Relaxed structures from a DFT study of one Bi atom on free-standing monolayer 1H-TaS2 with one S vacancy in the upper face

They can include metastable forms and reference structures, such as a clean host or a free molecule. Learned potentials proposed many of the starting structures, and made any amorphous part.

A slab (BiS31Ta16), relaxed in rev-vdW-DF2:
48
Lattice="13.3021 0 0 -6.6511 11.52 0 0 0 17" pbc="T T F"
S 6.602 11.508 6.527
S 1.645 2.874 6.588
S 11.583 2.877 6.578
S -0.027 5.742 6.647
S 1.631 8.612 6.647
S 4.951 8.6 6.588
S 8.269 8.6 6.592
S -3.346 11.518 6.591
S 3.266 11.51 6.579
S 4.954 2.875 6.681
S 8.258 2.873 6.685
S 3.302 5.734 6.697
S 6.605 5.734 6.681
S 9.93 5.74 6.708
S -1.695 8.618 6.662
S -0.04 11.511 6.708
Ta 1.592 0.922 8.067
Ta 11.612 0.935 8.066
Ta 6.612 9.621 8.069
Ta 4.912 0.946 8.23
Ta 8.352 0.933 8.23
Ta -0.037 3.773 8.174
Ta 3.25 3.787 8.232
Ta 9.985 3.761 8.23
Ta -1.643 6.699 8.233
Ta 1.603 6.714 8.234
Ta 8.254 6.734 8.231
Ta 4.963 6.753 8.233
Ta -0.006 9.533 8.233
Ta -3.404 9.605 8.168
Ta 3.332 9.605 8.175
Ta 6.614 3.822 8.253
S 8.25 8.691 9.74
S -3.436 11.489 9.739
S 1.575 2.804 9.752
S 11.654 2.804 9.755
S 4.938 2.863 9.805
S 8.278 2.861 9.798
S -0.029 5.696 9.79
S 3.298 5.736 9.777
S 9.931 5.737 9.762
S 6.606 5.753 9.805
S -1.737 8.643 9.768
S 1.669 8.636 9.79
S 4.976 8.694 9.754
S -0.038 11.511 9.762
S 3.364 11.485 9.756
Bi 6.612 11.503 10.473

A slab (BiS31Ta16), relaxed in rev-vdW-DF2:
48
Lattice="13.3021 0 0 -6.6511 11.52 0 0 0 17" pbc="T T F"
Bi 11.545 1.014 6.054
S -1.703 3.109 7.629
S 3.107 11.44 7.629
S 1.703 2.899 7.709
S 4.995 2.895 7.741
S 8.27 2.905 7.706
S 6.641 5.747 7.741
S 0.03 5.767 7.722
S -4.963 8.618 7.747
S 1.671 8.61 7.722
S 4.992 8.595 7.708
S -3.294 11.51 7.748
S 6.599 0.003 7.771
S 3.341 5.751 7.78
S 9.948 5.804 7.771
S -1.683 8.652 7.77
S -6.547 11.46 8.52
Ta 11.408 1.094 9.107
Ta 4.974 1.03 9.339
Ta 8.302 1 9.279
Ta 0.016 3.846 9.274
Ta 3.363 3.82 9.334
Ta 6.652 3.84 9.313
Ta 9.936 3.83 9.279
Ta -1.615 6.701 9.305
Ta 1.66 6.722 9.322
Ta 5.024 6.698 9.334
Ta 8.247 6.698 9.339
Ta -3.334 9.604 9.344
Ta 0.041 9.568 9.304
Ta 3.329 9.583 9.273
Ta 1.932 1.13 9.359
Ta 6.639 9.282 9.359
S 10.033 0.011 10.784
S 11.658 2.825 10.784
S -3.315 5.75 10.847
S 0.014 11.516 10.848
S 1.632 2.913 10.935
S 5.014 2.899 10.917
S 8.325 2.873 10.87
S 0.009 5.724 10.877
S 6.648 5.728 10.917
S 3.326 5.76 10.877
S -4.956 8.625 10.946
S -1.652 8.634 10.869
S 1.698 8.65 10.877
S 4.945 8.651 10.934
S -3.296 11.499 10.946

A slab (BiS31Ta16), relaxed in rev-vdW-DF2:
48
Lattice="13.3021 0 0 -6.6511 11.52 0 0 0 17" pbc="T T F"
Bi 0.003 3.933 6.069
S 1.809 2.85 7.678
S 11.484 2.85 7.667
S 5.023 2.89 7.748
S -0.002 5.95 7.732
S -4.966 8.605 7.722
S 4.961 8.609 7.729
S -3.283 11.493 7.719
S 3.277 11.501 7.715
S 6.645 0.01 7.79
S 8.271 2.886 7.753
S 3.364 5.768 7.765
S 6.649 5.752 7.752
S 9.932 5.77 7.756
S -1.682 8.663 7.77
S 1.68 8.658 7.768
S 6.648 11.497 8.329
Ta -0.009 3.845 9.206
Ta 1.881 1.044 9.299
Ta 4.961 1.006 9.326
Ta 8.331 0.991 9.328
Ta 11.417 1.046 9.291
Ta 3.35 3.846 9.317
Ta 6.648 3.873 9.333
Ta 9.95 3.85 9.309
Ta -1.718 6.727 9.326
Ta 1.712 6.728 9.332
Ta 5.043 6.726 9.343
Ta 8.261 6.725 9.34
Ta 6.656 9.324 9.306
Ta -3.351 9.594 9.331
Ta 0.005 9.583 9.333
Ta 3.339 9.602 9.329
S -1.626 2.896 10.838
S 1.61 2.895 10.841
S -0.004 5.72 10.802
S 6.645 0.012 10.871
S 4.991 2.887 10.899
S 8.308 2.885 10.892
S 3.336 5.746 10.891
S 6.652 5.745 10.926
S 9.963 5.745 10.888
S -1.67 8.64 10.893
S 1.671 8.639 10.898
S -4.979 8.653 10.931
S 4.976 8.661 10.925
S -3.341 11.507 10.922
S 3.346 11.511 10.92

A slab (BiS31Ta16), relaxed in rev-vdW-DF2:
48
Lattice="13.3021 0 0 -6.6511 11.52 0 0 0 17" pbc="T T F"
Bi 3.286 9.574 6.069
S 3.403 0.018 7.723
S 9.963 0.169 7.67
S 1.712 2.94 7.729
S 5.031 2.906 7.748
S -1.632 2.952 7.713
S 6.697 5.746 7.749
S -4.908 8.638 7.718
S 1.534 8.567 7.732
S 5.125 8.551 7.679
S 6.657 0.053 7.756
S 8.324 2.935 7.753
S 3.374 5.744 7.765
S -3.299 5.782 7.789
S 0.031 5.757 7.767
S -1.654 8.668 7.77
S 0.054 0.035 8.335
Ta 3.354 9.626 9.208
Ta 4.995 1.027 9.339
Ta 8.328 1 9.309
Ta 1.942 1.114 9.306
Ta 11.49 1.133 9.292
Ta 0.041 3.849 9.329
Ta 3.386 3.809 9.342
Ta 6.657 3.845 9.332
Ta 9.997 3.831 9.327
Ta -1.609 6.745 9.331
Ta 1.717 6.697 9.332
Ta 5.032 6.716 9.317
Ta 8.3 6.743 9.325
Ta 6.726 9.389 9.3
Ta -3.297 9.644 9.331
Ta 0.006 9.663 9.326
S 1.733 8.684 10.805
S 4.987 8.698 10.841
S 3.367 11.501 10.838
S 3.357 0.006 10.931
S 6.694 0.039 10.888
S -1.608 2.89 10.921
S 1.675 2.903 10.925
S 5.038 2.908 10.927
S 8.344 2.905 10.89
S -3.301 5.78 10.869
S 0.043 5.774 10.896
S 3.38 5.778 10.89
S 6.685 5.774 10.897
S -4.947 8.68 10.923
S -1.628 8.668 10.892

A slab (BiS31Ta16), relaxed in rev-vdW-DF2:
48
Lattice="13.3021 0 0 -6.6511 11.52 0 0 0 17" pbc="T T F"
Bi 13.263 0.024 6.526
S 6.615 0.029 7.238
S 10.018 0.004 7.243
S 1.577 2.842 7.246
S 11.657 2.842 7.243
S 4.94 2.901 7.194
S 8.28 2.9 7.201
S -0.027 5.734 7.209
S 3.3 5.775 7.221
S 6.609 5.791 7.194
S 9.933 5.777 7.238
S -1.736 8.682 7.233
S 1.672 8.676 7.209
S 4.979 8.733 7.246
S 3.217 0.008 7.261
S 8.252 8.73 7.261
Ta 6.615 3.86 8.746
Ta 4.913 0.984 8.77
Ta 8.354 0.972 8.769
Ta -0.034 3.811 8.825
Ta 3.251 3.824 8.765
Ta 9.987 3.799 8.769
Ta -1.64 6.737 8.766
Ta 1.605 6.753 8.764
Ta 4.965 6.792 8.765
Ta 8.256 6.773 8.77
Ta -3.401 9.644 8.833
Ta -0.004 9.572 8.766
Ta 3.334 9.645 8.825
Ta 1.594 0.961 8.933
Ta 11.616 0.973 8.933
Ta 6.615 9.659 8.933
S 6.613 0.029 10.292
S 4.955 2.914 10.318
S 8.259 2.912 10.314
S 3.304 5.772 10.3
S 6.605 5.772 10.317
S 9.932 5.778 10.292
S -1.692 8.657 10.337
S 3.307 0.037 10.41
S 9.919 0.028 10.42
S 1.648 2.911 10.411
S 11.586 2.916 10.42
S -0.024 5.78 10.352
S 4.954 8.637 10.411
S 8.272 8.638 10.41
S 1.634 8.651 10.352
S 13.257 0.026 10.474
